Relaxed structures from a DFT study of SiCH3 adsorbed on Mo(110)

They can include metastable forms and reference structures, such as a clean host or a free molecule. Learned potentials proposed many of the starting structures, and made any amorphous part.

A slab (CH3Mo64Si), relaxed in rev-vdW-DF2 with the first 32 atoms held:
69
Lattice="10.9074 0 0 -3.6358 10.2836 0 0 0 25" pbc="T T F"
Mo 0 0 6
Mo 2.727 0 6
Mo 5.454 0 6
Mo 8.181 0 6
Mo -0.909 2.571 6
Mo 1.818 2.571 6
Mo 4.545 2.571 6
Mo 7.272 2.571 6
Mo -1.818 5.142 6
Mo 0.909 5.142 6
Mo 3.636 5.142 6
Mo 6.363 5.142 6
Mo -2.727 7.713 6
Mo 0 7.713 6
Mo 2.727 7.713 6
Mo 5.454 7.713 6
Mo 0.909 1.285 8.226
Mo 3.636 1.285 8.226
Mo 6.363 1.285 8.226
Mo 9.089 1.285 8.226
Mo 0 3.856 8.226
Mo 2.727 3.856 8.226
Mo 5.454 3.856 8.226
Mo 8.181 3.856 8.226
Mo -0.909 6.427 8.226
Mo 1.818 6.427 8.226
Mo 4.545 6.427 8.226
Mo 7.272 6.427 8.226
Mo -1.818 8.998 8.226
Mo 0.909 8.998 8.226
Mo 3.636 8.998 8.226
Mo 6.363 8.998 8.226
Mo 4.564 2.598 10.424
Mo 8.161 7.686 10.424
Mo 2.727 0 10.455
Mo 5.455 0.003 10.47
Mo 8.181 0 10.459
Mo -0.896 2.562 10.473
Mo 1.821 2.573 10.469
Mo 7.281 2.57 10.464
Mo -1.814 5.134 10.464
Mo 0.909 5.142 10.459
Mo 3.632 5.15 10.464
Mo 6.363 5.142 10.458
Mo -0.003 7.711 10.469
Mo 2.714 7.722 10.473
Mo 5.445 7.714 10.464
Mo 7.271 10.28 10.469
Mo 3.68 1.349 12.595
Mo 6.384 1.273 12.607
Mo 9.109 1.277 12.605
Mo 0.014 3.842 12.605
Mo 2.708 3.872 12.607
Mo 5.452 3.854 12.587
Mo 8.171 3.863 12.601
Mo -0.89 6.412 12.607
Mo 1.804 6.443 12.605
Mo 4.555 6.42 12.601
Mo 7.273 6.43 12.587
Mo -1.863 8.934 12.595
Mo 3.618 9.007 12.605
Mo 6.342 9.011 12.607
Mo 0.935 1.268 12.685
Mo 0.885 9.016 12.685
Si -0.909 10.281 14.428
C 2.734 0.001 16.315
H 1.703 0.045 16.695
H 3.291 0.871 16.691
H -0.426 9.366 16.69

A slab (CH3Mo64Si), relaxed in rev-vdW-DF2 with the first 32 atoms held:
69
Lattice="10.9074 0 0 -3.6358 10.2836 0 0 0 25" pbc="T T F"
Mo 0 0 6
Mo 2.727 0 6
Mo 5.454 0 6
Mo 8.181 0 6
Mo -0.909 2.571 6
Mo 1.818 2.571 6
Mo 4.545 2.571 6
Mo 7.272 2.571 6
Mo -1.818 5.142 6
Mo 0.909 5.142 6
Mo 3.636 5.142 6
Mo 6.363 5.142 6
Mo -2.727 7.713 6
Mo 0 7.713 6
Mo 2.727 7.713 6
Mo 5.454 7.713 6
Mo 0.909 1.285 8.226
Mo 3.636 1.285 8.226
Mo 6.363 1.285 8.226
Mo 9.089 1.285 8.226
Mo 0 3.856 8.226
Mo 2.727 3.856 8.226
Mo 5.454 3.856 8.226
Mo 8.181 3.856 8.226
Mo -0.909 6.427 8.226
Mo 1.818 6.427 8.226
Mo 4.545 6.427 8.226
Mo 7.272 6.427 8.226
Mo -1.818 8.998 8.226
Mo 0.909 8.998 8.226
Mo 3.636 8.998 8.226
Mo 6.363 8.998 8.226
Mo 0.928 5.169 10.424
Mo 4.526 10.257 10.424
Mo 2.714 0.009 10.473
Mo 5.445 0.001 10.464
Mo -0.909 2.571 10.455
Mo 1.819 2.574 10.469
Mo 4.545 2.571 10.458
Mo 7.271 2.567 10.47
Mo -1.815 5.144 10.47
Mo 3.645 5.14 10.464
Mo 6.376 5.133 10.473
Mo -2.727 7.713 10.458
Mo -0.004 7.72 10.464
Mo 2.727 7.713 10.458
Mo 5.458 7.705 10.464
Mo 7.269 10.282 10.47
Mo 9.046 1.223 12.596
Mo 3.617 1.293 12.605
Mo 6.342 1.298 12.607
Mo 2.747 3.843 12.607
Mo 5.471 3.848 12.605
Mo 0.044 3.919 12.596
Mo -0.928 6.442 12.607
Mo 1.816 6.425 12.586
Mo 4.535 6.435 12.601
Mo 7.285 6.412 12.605
Mo -1.831 9.012 12.605
Mo 0.92 8.992 12.601
Mo 3.638 9.002 12.588
Mo 6.382 8.982 12.607
Mo 0.884 1.301 12.685
Mo 8.204 3.838 12.685
Si -0.907 2.572 14.429
C -0.904 2.564 16.318
H 9.393 1.73 16.692
H 0.123 2.453 16.692
H 9.591 3.51 16.699
